Relaxed structures from a DFT study of F on O's site in amorphous In-Zn oxide (In:Zn = 1:5)

They can include metastable forms and reference structures, such as a clean host or a free molecule. Learned potentials proposed many of the starting structures, and made any amorphous part.

A periodic cell (FIn12O77Zn60, charge +1), relaxed in r2SCAN:
150
Lattice="12.2385 0 0 0 12.2385 0 0 0 12.2385" pbc="T T T"
Zn 7.625 3.365 0.016
Zn 6.15 6.469 0.043
O 9.335 10.082 0.055
O 11.342 3.093 0.154
O 2.122 1.653 0.256
Zn 10.215 4.859 0.315
Zn 0.672 6.888 0.366
O 11.987 8.744 0.424
Zn 1.171 0.003 0.702
Zn 6.357 0.199 0.655
Zn 4.177 2.026 0.712
F 1.921 4.821 0.658
Zn 0.875 2.986 0.767
In 10.095 1.534 0.907
O 6.467 2.105 0.86
O 11.442 12.087 1.107
O 8.968 3.737 1.391
O 4.509 0.19 1.467
O 11.461 5.99 1.514
Zn 3.727 10.625 1.56
O 6.818 10.72 1.705
Zn 1.032 9.334 1.798
O 1.887 7.503 1.877
Zn 10.847 7.907 1.899
Zn 8.704 10.139 1.886
O 6.003 6.255 2.049
In 3.997 7.186 1.972
O 8.931 8.12 1.968
O 1.913 11.006 2.195
O 4.308 3.087 2.421
Zn 7.383 2.093 2.557
Zn 5.637 4.44 2.638
O 0.984 3.311 2.709
O 9.093 1.212 2.751
Zn 2.721 4.058 2.77
O 4.37 9.061 2.793
Zn 11.821 4.681 2.923
Zn 7.554 7.158 2.921
Zn 11.161 11.288 2.892
O 11.703 9.356 3.03
Zn 8.878 4.525 3.056
Zn 4.458 1.075 3.221
O 3.479 5.706 3.536
In 6.053 10.345 3.619
Zn 1.619 6.712 3.652
O 9.322 10.699 3.664
O 6.361 0.891 3.826
O 7.068 3.765 3.788
O 11.664 0.617 4.038
Zn 0.943 1.803 3.962
O 10.433 3.913 4.093
O 2.802 1.059 4.192
Zn 10.252 2.037 4.171
O 8.678 6.094 4.181
O 7.065 8.575 4.173
Zn 2.174 11.476 4.179
Zn 8.249 0.009 4.398
O 0.243 5.71 4.52
O 4.283 10.966 4.638
Zn 3.563 9.145 4.673
Zn 0.172 9.018 4.774
O 1.934 8.15 4.936
Zn 6.257 2.306 5.104
Zn 10.556 5.981 5.091
In 9.102 9.125 5.083
Zn 4.381 5.108 5.323
O 0.737 10.803 5.348
O 10.871 7.951 5.505
O 7.058 11.06 5.508
O 9.473 0.962 5.657
O 1.168 2.588 5.713
O 4.66 3.214 5.655
In 7.767 4.831 5.692
Zn 3.052 2.245 5.812
Zn 0.97 4.511 5.848
Zn 6.254 7.851 5.825
In 11.2 11.983 6
O 6.023 5.921 6.153
O 4.335 8.225 6.292
Zn 5.236 11.62 6.252
O 2.794 5.207 6.47
Zn 2.585 7.135 6.519
O 7.455 2.933 6.558
O 9.507 5.446 6.738
O 7.911 8.424 6.729
O 9.905 10.441 6.726
Zn 11.831 7.951 7.216
Zn 8.735 1.56 7.336
Zn 1.273 10.851 7.279
O 3.152 10.998 7.274
O 5.185 0.977 7.354
O 0.084 4.163 7.533
In 7.848 10.531 7.499
O 0.153 0.28 7.652
Zn 0.595 2.225 7.718
Zn 5.856 2.801 7.71
Zn 8.958 7.101 7.732
O 1.233 7.108 7.887
Zn 3.357 0.491 8.032
Zn 10.385 4.242 7.964
O 2.642 2.27 8.09
Zn 3.265 4.169 8.061
In 4.213 9.335 8.098
O 5.805 10.65 8.099
Zn 5.816 6.141 8.238
O 0.197 9.598 8.208
O 8.048 0.133 8.614
O 9.913 2.476 8.581
O 5.108 4.398 8.576
O 10.51 7.749 8.662
Zn 10.479 9.775 8.693
O 7.617 6.453 8.978
In 0.747 5.442 9.092
O 5.203 7.784 9.217
In 5.906 0.195 9.366
O 8.393 9.623 9.37
Zn 1.135 8.488 9.494
O 6.546 2.203 9.598
Zn 12.201 0.058 9.717
Zn 7.088 8.254 9.727
O 2.889 9.224 9.728
O 2.374 4.452 9.839
O 11.073 4.966 9.756
O 0.397 1.97 9.861
Zn 8.482 2.084 9.934
O 3.739 0.321 9.999
O 10.75 11.1 10.105
In 2.457 2.143 10.371
Zn 11.03 3.061 10.367
Zn 5.58 3.679 10.37
Zn 8.31 5.375 10.366
Zn 10.859 6.876 10.351
O 0.627 6.987 10.657
In 8.705 11.326 10.661
Zn 2.93 10.928 10.811
O 9.043 3.71 10.924
Zn 4.044 8.148 10.886
O 1.074 11.336 11.188
O 6.582 11.492 11.173
O 4.045 3.185 11.41
O 6.638 4.88 11.44
Zn 3.306 5.02 11.435
O 8.953 0.982 11.527
O 9.462 6.507 11.6
O 6.852 8.184 11.728
Zn 11.39 10.443 11.895
O 4.106 6.642 12.112
O 4.115 9.803 12.069
Zn 8.798 8.195 12.203
Zn 6.067 9.882 12.218

A periodic cell (FIn12O77Zn60, charge +1), relaxed in HSE06:
150
Lattice="12.2385 0 0 0 12.2385 0 0 0 12.2385" pbc="T T T"
Zn 7.63 3.375 0.019
Zn 6.134 6.461 0.044
O 9.314 10.084 0.056
O 2.11 1.655 0.24
O 11.332 3.073 0.16
Zn 10.21 4.86 0.319
Zn 0.658 6.899 0.369
O 11.976 8.745 0.425
Zn 6.342 0.197 0.652
Zn 4.159 2.026 0.704
F 1.922 4.808 0.654
Zn 1.173 12.231 0.686
Zn 0.868 2.984 0.774
In 10.099 1.515 0.883
O 6.482 2.099 0.86
O 11.443 12.084 1.105
O 8.954 3.768 1.39
O 4.502 0.192 1.465
O 11.459 5.987 1.52
Zn 3.736 10.617 1.564
O 6.796 10.713 1.723
Zn 1.025 9.325 1.8
O 1.89 7.5 1.879
Zn 10.84 7.908 1.898
Zn 8.681 10.124 1.891
O 5.992 6.256 2.047
In 3.989 7.176 1.971
O 8.922 8.113 1.961
O 1.918 10.996 2.184
O 4.315 3.086 2.407
Zn 7.397 2.087 2.553
Zn 5.651 4.432 2.625
O 9.115 1.218 2.719
O 0.995 3.312 2.711
Zn 2.735 4.056 2.769
O 4.372 9.037 2.796
Zn 11.83 4.679 2.936
Zn 7.553 7.156 2.932
Zn 11.16 11.296 2.897
O 11.699 9.36 3.026
Zn 8.886 4.505 3.074
Zn 4.47 1.079 3.215
O 3.477 5.708 3.533
In 6.048 10.319 3.627
Zn 1.626 6.715 3.663
O 9.315 10.694 3.665
O 6.377 0.903 3.836
O 7.072 3.769 3.787
Zn 0.954 1.814 3.977
O 11.675 0.618 4.05
O 10.441 3.902 4.094
O 2.812 1.054 4.196
Zn 10.252 2.024 4.159
O 8.672 6.085 4.187
O 7.071 8.575 4.183
Zn 2.172 11.479 4.162
Zn 8.242 0.002 4.405
O 0.237 5.718 4.526
O 4.288 10.948 4.629
Zn 3.574 9.123 4.679
Zn 0.164 9.027 4.768
O 1.927 8.156 4.943
Zn 6.262 2.334 5.096
Zn 10.546 5.999 5.092
In 9.097 9.15 5.102
Zn 4.384 5.114 5.343
O 0.729 10.811 5.34
O 10.857 7.973 5.509
O 7.053 11.043 5.506
O 9.475 0.955 5.649
O 4.657 3.22 5.642
O 1.184 2.603 5.718
In 7.771 4.841 5.696
Zn 3.061 2.237 5.814
Zn 6.261 7.855 5.838
Zn 0.973 4.522 5.861
In 11.201 11.99 6
O 6.038 5.926 6.156
Zn 5.236 11.613 6.248
O 4.334 8.227 6.309
O 2.798 5.219 6.481
Zn 2.571 7.142 6.528
O 7.458 2.952 6.553
O 9.502 5.45 6.738
O 7.916 8.443 6.734
O 9.896 10.463 6.723
Zn 11.816 7.954 7.229
O 5.188 0.974 7.347
Zn 8.739 1.567 7.325
Zn 1.27 10.851 7.263
O 3.152 10.993 7.285
O 0.093 4.166 7.544
In 7.843 10.541 7.504
O 0.147 0.28 7.641
Zn 0.61 2.226 7.721
Zn 5.867 2.795 7.712
Zn 8.954 7.106 7.734
O 1.215 7.099 7.89
Zn 10.396 4.245 7.962
Zn 3.381 0.481 8.052
O 2.651 2.261 8.096
Zn 3.264 4.165 8.067
In 4.22 9.343 8.102
O 5.804 10.655 8.104
O 0.198 9.598 8.201
Zn 5.822 6.134 8.25
O 8.042 0.134 8.602
O 9.908 2.482 8.571
O 5.109 4.391 8.572
O 10.497 7.765 8.668
Zn 10.479 9.789 8.687
O 7.62 6.454 8.982
In 0.745 5.444 9.099
O 5.202 7.791 9.209
In 5.919 0.194 9.363
O 8.38 9.639 9.365
Zn 1.143 8.485 9.483
O 6.548 2.192 9.594
Zn 12.2 0.052 9.715
Zn 7.087 8.253 9.721
O 2.898 9.218 9.72
O 2.366 4.459 9.833
O 11.081 4.969 9.754
O 0.405 1.966 9.862
Zn 8.488 2.081 9.929
O 3.754 0.324 10.008
O 10.743 11.099 10.111
Zn 10.864 6.878 10.345
In 2.455 2.137 10.366
Zn 11.03 3.065 10.366
Zn 5.579 3.664 10.365
Zn 8.307 5.382 10.386
O 0.627 6.988 10.655
In 8.704 11.32 10.661
Zn 2.937 10.922 10.802
O 9.041 3.705 10.918
Zn 4.056 8.152 10.886
O 1.082 11.333 11.176
O 6.588 11.497 11.169
O 4.034 3.179 11.393
O 6.628 4.876 11.435
Zn 3.293 5.014 11.434
O 8.973 0.97 11.508
O 9.469 6.514 11.596
O 6.84 8.178 11.72
Zn 11.371 10.447 11.904
O 4.096 6.642 12.117
O 4.122 9.805 12.067
Zn 8.779 8.191 12.206
Zn 6.074 9.885 12.215

A periodic cell (FIn12O77Zn60, charge -1), relaxed in r2SCAN:
150
Lattice="12.2385 0 0 0 12.2385 0 0 0 12.2385" pbc="T T T"
Zn 6.141 6.492 0.033
Zn 6.083 9.92 0.004
Zn 7.656 3.382 0.053
O 9.327 10.092 0.068
O 2.061 1.714 0.282
Zn 10.263 4.853 0.265
F 1.698 4.892 0.409
Zn 0.651 6.824 0.369
O 11.978 8.71 0.416
Zn 1.152 0.036 0.727
Zn 6.34 0.252 0.684
Zn 4.09 2.075 0.751
O 6.46 2.151 0.889
Zn 0.827 3.078 0.863
In 10.261 1.667 1.024
O 11.44 12.045 1.118
O 4.475 0.214 1.449
O 9.043 3.737 1.404
O 11.429 5.956 1.564
Zn 3.716 10.643 1.56
O 6.818 10.762 1.721
Zn 1.034 9.282 1.794
O 1.906 7.463 1.859
Zn 10.841 7.856 1.914
Zn 8.703 10.158 1.898
O 6.027 6.29 2.016
In 4.021 7.212 1.977
O 8.925 8.142 1.97
O 1.892 10.978 2.188
O 12.014 2.655 2.476
O 4.238 3.085 2.467
Zn 7.386 2.102 2.578
Zn 5.52 4.514 2.708
O 9.092 1.233 2.81
O 4.383 9.106 2.773
Zn 2.623 4.03 2.939
Zn 7.529 7.199 2.914
Zn 11.168 11.248 2.906
Zn 11.76 4.542 2.974
O 11.7 9.311 3.028
Zn 8.852 4.54 3.057
Zn 4.421 1.104 3.214
O 3.695 5.71 3.548
Zn 1.655 6.521 3.582
In 6.056 10.415 3.644
O 9.313 10.681 3.683
O 6.318 0.876 3.818
Zn 0.896 1.817 3.828
O 7.012 3.783 3.78
O 11.678 0.473 4.125
O 2.732 1.03 4.145
Zn 10.344 2.04 4.177
O 8.623 6.137 4.175
O 7.039 8.614 4.185
Zn 2.099 11.453 4.177
O 10.254 3.96 4.302
Zn 8.303 0.042 4.41
O 0.183 5.67 4.493
Zn 3.554 9.123 4.642
Zn 0.203 8.909 4.743
O 4.276 10.951 4.682
O 1.963 8.033 4.832
Zn 6.233 2.295 5.098
Zn 10.515 5.956 5.096
In 9.089 9.108 5.093
Zn 4.416 5.089 5.353
O 0.775 10.672 5.383
O 10.855 7.931 5.513
O 7.078 11.114 5.539
O 1.095 2.551 5.628
O 9.508 0.96 5.699
O 4.633 3.176 5.693
In 7.785 4.803 5.664
Zn 2.987 2.24 5.76
Zn 0.97 4.478 5.798
Zn 6.24 7.839 5.817
In 11.205 11.921 6.024
O 6.048 5.911 6.192
O 4.317 8.223 6.293
Zn 5.235 11.617 6.28
O 2.787 5.186 6.454
Zn 2.57 7.111 6.474
O 7.443 2.914 6.552
O 7.88 8.444 6.745
O 9.457 5.477 6.767
O 9.901 10.409 6.757
Zn 11.81 7.974 7.225
Zn 8.74 1.563 7.349
Zn 1.292 10.816 7.296
O 3.166 11.006 7.314
O 5.217 0.961 7.403
O 0.087 4.142 7.493
In 7.855 10.552 7.522
O 0.172 0.243 7.648
Zn 0.595 2.198 7.673
Zn 5.867 2.797 7.728
Zn 8.93 7.12 7.742
Zn 10.381 4.248 7.917
O 1.227 7.119 7.857
Zn 3.367 0.509 8.045
O 2.638 2.269 8.002
Zn 3.285 4.148 8.033
In 4.211 9.327 8.1
O 5.813 10.639 8.137
O 0.188 9.599 8.246
Zn 5.82 6.142 8.253
O 9.914 2.49 8.59
O 5.117 4.393 8.596
O 8.065 0.152 8.651
O 10.485 7.771 8.666
Zn 10.463 9.779 8.742
O 7.597 6.504 9.01
In 0.745 5.436 9.051
O 5.193 7.791 9.229
In 5.917 0.202 9.391
O 8.392 9.67 9.41
Zn 1.134 8.476 9.506
O 6.559 2.208 9.627
Zn 12.233 0.036 9.72
O 11.055 4.992 9.681
Zn 7.075 8.304 9.738
O 2.881 9.237 9.734
O 0.429 1.948 9.781
O 2.38 4.448 9.79
O 3.736 0.359 10.016
Zn 8.501 2.089 9.998
O 10.764 11.111 10.136
Zn 11.039 3.055 10.271
Zn 10.859 6.873 10.339
In 2.429 2.167 10.388
Zn 5.581 3.67 10.405
Zn 8.277 5.407 10.378
O 0.621 6.972 10.634
In 8.736 11.396 10.718
Zn 2.939 10.95 10.817
O 8.999 3.756 10.909
Zn 4.037 8.168 10.898
O 1.094 11.359 11.205
O 6.603 11.54 11.206
O 4.016 3.208 11.422
Zn 3.274 5.043 11.41
O 6.619 4.888 11.465
O 9.048 1.039 11.617
O 9.466 6.524 11.597
O 6.847 8.216 11.735
Zn 11.386 10.449 11.944
O 4.092 6.652 12.101
O 4.133 9.833 12.058
O 11.374 3.169 12.174
Zn 8.802 8.207 12.208

A periodic cell (FIn12O77Zn60, charge -1), relaxed in HSE06:
150
Lattice="12.2385 0 0 0 12.2385 0 0 0 12.2385" pbc="T T T"
Zn 6.126 6.485 0.03
Zn 6.088 9.921 0.002
Zn 7.657 3.392 0.055
O 9.306 10.09 0.067
O 2.047 1.715 0.269
Zn 10.26 4.844 0.276
F 1.661 4.886 0.364
Zn 0.645 6.819 0.371
O 11.972 8.706 0.41
Zn 1.144 0.029 0.709
Zn 6.319 0.25 0.677
Zn 4.064 2.085 0.758
O 6.477 2.14 0.883
Zn 0.807 3.069 0.867
In 10.253 1.658 1.014
O 11.433 12.041 1.115
O 9.033 3.742 1.406
O 4.467 0.218 1.45
O 11.428 5.951 1.568
Zn 3.723 10.639 1.569
O 6.799 10.754 1.737
Zn 1.03 9.266 1.789
O 1.919 7.456 1.857
Zn 10.838 7.851 1.908
Zn 8.682 10.14 1.9
O 6.029 6.306 2.005
In 4.024 7.209 1.981
O 8.919 8.133 1.96
O 1.889 10.967 2.174
O 11.985 2.631 2.475
O 4.252 3.084 2.466
Zn 7.38 2.104 2.578
Zn 5.512 4.535 2.727
O 9.094 1.234 2.793
O 4.384 9.092 2.775
Zn 2.634 4.036 2.948
Zn 7.534 7.198 2.925
Zn 11.166 11.245 2.905
Zn 11.788 4.535 2.99
O 11.702 9.306 3.018
Zn 8.861 4.515 3.074
Zn 4.428 1.104 3.214
O 3.752 5.723 3.553
Zn 1.661 6.512 3.582
In 6.059 10.388 3.653
O 9.311 10.672 3.681
O 6.327 0.892 3.836
Zn 0.891 1.831 3.835
O 7.012 3.796 3.786
O 11.694 0.454 4.134
O 2.732 1.02 4.146
Zn 2.037 11.472 4.147
Zn 10.352 2.033 4.151
O 8.618 6.125 4.177
O 7.048 8.612 4.197
O 10.268 3.958 4.304
Zn 8.307 0.044 4.404
O 0.172 5.691 4.512
Zn 0.194 8.903 4.734
Zn 3.561 9.12 4.652
O 4.307 10.935 4.682
O 1.963 8.034 4.827
Zn 6.233 2.329 5.095
Zn 10.504 5.97 5.092
In 9.082 9.14 5.117
Zn 4.421 5.097 5.376
O 0.763 10.664 5.382
O 10.836 7.957 5.52
O 7.097 11.1 5.535
O 1.095 2.557 5.632
O 9.518 0.962 5.688
Zn 2.983 2.238 5.749
O 4.625 3.18 5.696
In 7.787 4.814 5.668
Zn 0.969 4.484 5.802
Zn 6.245 7.844 5.833
In 11.204 11.93 6.026
O 6.064 5.917 6.202
O 4.315 8.227 6.309
Zn 5.257 11.617 6.273
O 7.447 2.935 6.55
O 2.79 5.196 6.463
Zn 2.555 7.116 6.472
O 9.453 5.479 6.767
O 7.884 8.463 6.753
O 9.894 10.433 6.76
Zn 11.793 7.977 7.239
Zn 8.75 1.574 7.335
Zn 1.286 10.817 7.285
O 3.161 10.999 7.33
O 5.23 0.955 7.402
O 0.099 4.146 7.503
In 7.855 10.565 7.529
O 0.164 0.24 7.642
Zn 0.61 2.198 7.677
Zn 5.882 2.791 7.734
Zn 8.928 7.122 7.743
Zn 10.396 4.252 7.914
O 1.211 7.113 7.855
O 2.647 2.256 8.005
Zn 3.288 4.137 8.031
Zn 3.394 0.501 8.058
In 4.219 9.336 8.101
O 5.816 10.643 8.138
O 0.187 9.599 8.245
Zn 5.827 6.134 8.269
O 8.063 0.157 8.641
O 9.911 2.497 8.584
O 5.119 4.385 8.596
O 10.472 7.784 8.674
Zn 10.463 9.79 8.741
O 7.602 6.506 9.014
In 0.749 5.439 9.053
O 5.194 7.799 9.22
In 5.931 0.201 9.388
O 8.383 9.689 9.407
Zn 1.146 8.474 9.494
O 6.559 2.197 9.629
Zn 12.232 0.031 9.72
O 11.069 4.993 9.678
Zn 7.077 8.306 9.729
O 2.894 9.231 9.727
O 0.441 1.944 9.782
O 2.378 4.454 9.776
O 3.751 0.363 10.022
Zn 8.507 2.086 9.995
O 10.759 11.109 10.145
Zn 11.042 3.06 10.269
Zn 10.868 6.871 10.334
In 2.429 2.163 10.385
Zn 5.577 3.656 10.404
Zn 8.277 5.415 10.398
O 0.623 6.974 10.627
In 8.736 11.393 10.721
Zn 2.947 10.947 10.807
O 8.995 3.752 10.902
Zn 4.052 8.173 10.899
O 1.104 11.358 11.193
O 6.608 11.542 11.201
O 4.002 3.205 11.411
Zn 3.256 5.04 11.41
O 6.612 4.885 11.456
O 9.065 1.027 11.602
O 9.477 6.527 11.595
O 6.836 8.212 11.723
Zn 11.365 10.448 11.954
O 4.083 6.652 12.106
O 4.138 9.837 12.059
O 11.356 3.149 12.176
Zn 8.784 8.199 12.207
